Relaxed surfaces of HfS (P4/nmm)

Miller indices refer to the conventional cell with roughly a = 3.6 Å, c = 5.5 Å. A slab's termination, or an adsorbate's site, needn't be the most stable one. Unless it was free, the lattice is the bulk crystal's, which may come from another functional.

A (001) slab (6 Hf and 6 S atoms), relaxed in r2SCAN:
12
Lattice="3.449 0 0 0 3.449 0 0 0 30.6834" pbc="T T F"
S 2.587 2.587 7.506
Hf 0.862 0.862 8.444
Hf 2.587 2.587 10.472
S 0.862 0.862 11.257
S 2.587 2.587 13.309
Hf 0.862 0.862 14.23
Hf 2.587 2.587 16.453
S 0.862 0.862 17.374
S 2.587 2.587 19.426
Hf 0.862 0.862 20.212
Hf 2.587 2.587 22.239
S 0.862 0.862 23.178
